Relaxed structures from a DFT study of N on O's site next to Nb on Zr's site in ZrO2 (P21/c); at a 4-fold site of O

They can include metastable forms, forms that only their symmetry keeps from distorting, and reference structures, such as a clean host or a free molecule. Many lattices were held, and may come from another functional. Learned potentials proposed many of the starting structures, and made any amorphous part.

A supercell with the defect (1 N, 1 Nb, 47 O and 23 Zr atoms), relaxed in r2SCAN:
72
Lattice="-6.0151 5.2249 5.2704 -6.0151 -5.2249 5.2704 3.43 0 10.5114" pbc="T T T"
O -3.493 0.885 3.449
Zr -1.74 -0.215 3.755
Zr -4.667 -2.832 4.176
Zr -4.685 2.392 4.16
O -2.946 -1.723 4.459
O -1.105 1.326 5.139
O -5.778 -1.265 5.392
N -0.563 -1.17 5.443
O -5.774 3.961 5.382
O -3.918 -3.49 6.066
O -3.922 1.734 6.073
Zr -2.16 -2.359 6.371
Zr -2.193 2.834 6.356
Nb 0.019 0.183 6.716
Zr -5.107 0.227 6.804
O -3.403 -0.9 7.116
O -1.49 1.28 7.702
O -6.679 -3.877 7.78
O -6.687 1.345 7.784
O -6.21 -1.341 8.021
O -1.031 -1.315 8.031
O -6.201 3.882 8.008
O -4.346 -4.336 8.7
O 0.772 0.845 8.676
O -9.51 0.88 8.71
O -4.346 0.89 8.709
Zr -7.779 -0.211 9.008
Zr -2.64 -0.23 9.005
Zr 2.51 -0.208 8.984
Zr -5.549 -2.832 9.408
Zr -5.555 2.42 9.439
O -8.973 -1.725 9.723
O -3.827 -1.747 9.747
O -3.795 3.482 9.707
O -7.115 1.276 10.416
O -1.961 1.276 10.381
O -6.632 -1.258 10.647
O -1.499 -1.278 10.654
O -4.822 -3.583 11.347
O -4.769 1.721 11.342
O 0.373 1.723 11.315
Zr -3.059 -2.405 11.641
Zr -3.059 2.833 11.612
Zr -11.115 0.228 12.055
Zr -5.971 0.223 12.056
Zr -0.81 0.215 12.052
O 0.907 -0.887 12.342
O -4.311 4.375 12.319
O -9.393 -0.872 12.35
O -4.263 -0.914 12.356
O -2.404 -3.888 13.033
O -2.395 1.337 13.021
O -7.532 1.352 13.05
O -7.076 -1.369 13.275
O -1.918 -1.35 13.27
O -1.958 3.881 13.254
O -5.214 0.869 13.972
Zr -8.64 -0.22 14.262
Zr -3.484 -0.224 14.259
Zr -6.391 -2.851 14.669
Zr -6.399 2.391 14.691
O -4.673 -1.747 14.97
O -4.671 3.484 14.969
O -2.832 -3.954 15.657
O -7.986 1.268 15.678
O -2.823 1.271 15.66
O -7.491 -1.269 15.907
O -5.648 1.732 16.596
Zr -3.921 -2.391 16.885
Zr -3.915 2.838 16.888
Zr -6.837 0.218 17.311
O -5.114 -0.885 17.606

A supercell with the defect (1 N, 1 Nb, 47 O and 23 Zr atoms), relaxed in HSE06:
72
Lattice="-6.0151 5.2249 5.2704 -6.0151 -5.2249 5.2704 3.43 0 10.5114" pbc="T T T"
O -3.481 0.906 3.428
Zr -1.745 -0.215 3.758
Zr -4.662 -2.836 4.178
Zr -4.682 2.391 4.161
O -2.958 -1.703 4.484
O -1.094 1.332 5.128
O -5.79 -1.266 5.401
O -5.788 3.958 5.391
N -0.574 -1.163 5.456
O -3.907 -3.511 6.046
O -3.909 1.715 6.051
Zr -2.165 -2.355 6.372
Zr -2.194 2.836 6.351
Nb 0.022 0.186 6.712
Zr -5.102 0.231 6.804
O -3.416 -0.919 7.139
O -1.474 1.274 7.688
O -6.665 -3.879 7.771
O -6.675 1.343 7.776
O -6.222 -1.34 8.029
O -1.048 -1.319 8.041
O -6.215 3.883 8.018
O -4.333 -4.318 8.68
O -9.498 0.9 8.688
O -4.334 0.909 8.687
O 0.783 0.862 8.657
Zr -7.782 -0.212 9.007
Zr -2.644 -0.232 9.004
Zr 2.503 -0.21 8.982
Zr -5.544 -2.834 9.406
Zr -5.55 2.419 9.44
O -8.987 -1.703 9.744
O -3.806 3.5 9.727
O -3.839 -1.73 9.768
O -7.103 1.282 10.407
O -1.948 1.278 10.371
O -6.646 -1.255 10.653
O -1.512 -1.278 10.665
O -4.814 -3.605 11.328
O -4.757 1.703 11.32
O 0.387 1.703 11.296
Zr -3.06 -2.401 11.642
Zr -3.063 2.837 11.609
Zr -11.11 0.227 12.056
Zr -5.967 0.227 12.055
Zr -0.803 0.218 12.054
O -4.325 4.36 12.335
O -9.406 -0.893 12.371
O -4.276 -0.934 12.378
O 0.893 -0.908 12.366
O -2.392 -3.89 13.024
O -7.52 1.347 13.041
O -2.382 1.336 13.012
O -7.088 -1.372 13.282
O -1.93 -1.35 13.279
O -1.973 3.881 13.261
O -5.2 0.889 13.949
Zr -8.642 -0.224 14.259
Zr -3.488 -0.226 14.258
Zr -6.382 -2.854 14.671
Zr -6.395 2.387 14.691
O -4.684 -1.727 14.993
O -4.685 3.503 14.991
O -2.819 -3.953 15.648
O -7.974 1.27 15.669
O -2.81 1.272 15.652
O -7.504 -1.269 15.915
O -5.636 1.711 16.575
Zr -3.922 -2.388 16.886
Zr -3.92 2.84 16.888
Zr -6.833 0.22 17.311
O -5.127 -0.906 17.628

A supercell with the defect (1 N, 1 Nb, 47 O and 23 Zr atoms), relaxed in PBEsol:
72
Lattice="-6.0151 5.2249 5.2704 -6.0151 -5.2249 5.2704 3.43 0 10.5114" pbc="T T T"
O -3.485 0.892 3.442
Zr -1.735 -0.224 3.757
Zr -4.667 -2.838 4.177
Zr -4.687 2.384 4.159
O -2.953 -1.715 4.469
O -1.102 1.321 5.141
O -5.782 -1.264 5.393
N -0.563 -1.175 5.442
O -5.777 3.962 5.382
O -3.911 -3.496 6.059
O -3.917 1.729 6.066
Zr -2.154 -2.351 6.371
Zr -2.193 2.842 6.355
Nb 0.017 0.194 6.717
Zr -5.108 0.234 6.805
O -3.408 -0.905 7.123
O -1.488 1.282 7.702
O -6.677 -3.876 7.779
O -6.684 1.346 7.784
O -6.214 -1.341 8.022
O -1.033 -1.315 8.031
O -6.203 3.882 8.008
O -4.34 -4.33 8.694
O 0.775 0.848 8.665
O -9.504 0.887 8.701
O -4.341 0.895 8.703
Zr -7.778 -0.218 9.007
Zr -2.64 -0.237 9.006
Zr 2.513 -0.214 8.982
Zr -5.552 -2.84 9.407
Zr -5.56 2.414 9.44
O -8.979 -1.72 9.73
O -3.804 3.488 9.714
O -3.833 -1.743 9.753
O -7.115 1.274 10.416
O -1.959 1.275 10.381
O -6.636 -1.259 10.647
O -1.501 -1.277 10.656
O -4.816 -3.586 11.34
O -4.765 1.717 11.335
O 0.381 1.715 11.306
Zr -3.055 -2.396 11.641
Zr -3.06 2.84 11.611
Zr -11.116 0.236 12.055
Zr -5.974 0.23 12.056
Zr -0.809 0.222 12.054
O -4.315 4.371 12.322
O -9.4 -0.877 12.358
O -4.27 -0.92 12.363
O 0.9 -0.896 12.352
O -2.401 -3.887 13.032
O -2.391 1.338 13.02
O -7.528 1.352 13.05
O -7.08 -1.37 13.276
O -1.921 -1.351 13.271
O -1.962 3.88 13.255
O -5.206 0.876 13.964
Zr -8.639 -0.227 14.262
Zr -3.482 -0.231 14.259
Zr -6.394 -2.858 14.669
Zr -6.4 2.384 14.691
O -4.679 -1.742 14.976
O -4.677 3.491 14.975
O -2.828 -3.954 15.656
O -7.982 1.268 15.677
O -2.82 1.27 15.66
O -7.495 -1.268 15.907
O -5.641 1.726 16.588
Zr -3.919 -2.383 16.884
Zr -3.912 2.845 16.887
Zr -6.839 0.226 17.31
O -5.122 -0.892 17.613

A supercell with the defect (1 N, 1 Nb, 47 O and 23 Zr atoms), relaxed in RPBE:
72
Lattice="-6.0151 5.2249 5.2704 -6.0151 -5.2249 5.2704 3.43 0 10.5114" pbc="T T T"
O -3.511 0.856 3.478
Zr -1.736 -0.218 3.754
Zr -4.67 -2.836 4.176
Zr -4.688 2.389 4.16
O -2.927 -1.752 4.428
O -1.115 1.317 5.147
O -5.765 -1.261 5.385
N -0.553 -1.175 5.432
O -5.761 3.965 5.375
O -3.935 -3.462 6.091
O -3.939 1.763 6.102
Zr -2.154 -2.354 6.368
Zr -2.191 2.837 6.357
Nb 0.016 0.184 6.717
Zr -5.111 0.231 6.806
O -3.388 -0.873 7.089
O -1.504 1.286 7.712
O -6.692 -3.873 7.786
O -6.702 1.351 7.792
O -6.198 -1.343 8.015
O -1.018 -1.317 8.021
O -6.187 3.881 8.001
O -4.36 -4.36 8.724
O -9.53 0.848 8.739
O 0.754 0.814 8.706
O -4.366 0.864 8.738
Zr -7.775 -0.214 9.008
Zr -2.64 -0.23 9.004
Zr 2.515 -0.212 8.985
Zr -5.551 -2.835 9.409
Zr -5.564 2.421 9.442
O -8.954 -1.755 9.693
O -3.81 -1.771 9.72
O -3.783 3.459 9.681
O -7.13 1.27 10.424
O -1.974 1.273 10.389
O -6.619 -1.257 10.641
O -1.486 -1.273 10.646
O 0.354 1.754 11.345
O -4.835 -3.556 11.374
O -4.786 1.748 11.372
Zr -3.054 -2.4 11.641
Zr -3.056 2.835 11.61
Zr -11.117 0.233 12.055
Zr -5.976 0.226 12.058
Zr -0.812 0.219 12.052
O -4.247 -0.888 12.329
O 0.926 -0.857 12.31
O -9.375 -0.843 12.321
O -4.295 4.396 12.294
O -2.417 -3.885 13.039
O -2.409 1.34 13.027
O -7.544 1.358 13.057
O -1.944 3.877 13.246
O -7.064 -1.372 13.269
O -1.904 -1.354 13.263
O -5.233 0.838 14.003
Zr -8.637 -0.222 14.261
Zr -3.481 -0.227 14.259
Zr -6.393 -2.854 14.669
Zr -6.402 2.389 14.691
O -4.653 -1.778 14.94
O -4.651 3.452 14.939
O -2.845 -3.958 15.664
O -7.998 1.264 15.684
O -2.835 1.267 15.668
O -7.479 -1.265 15.899
O -5.668 1.763 16.626
Zr -3.917 -2.387 16.884
Zr -3.912 2.841 16.887
Zr -6.839 0.22 17.311
O -5.094 -0.855 17.575
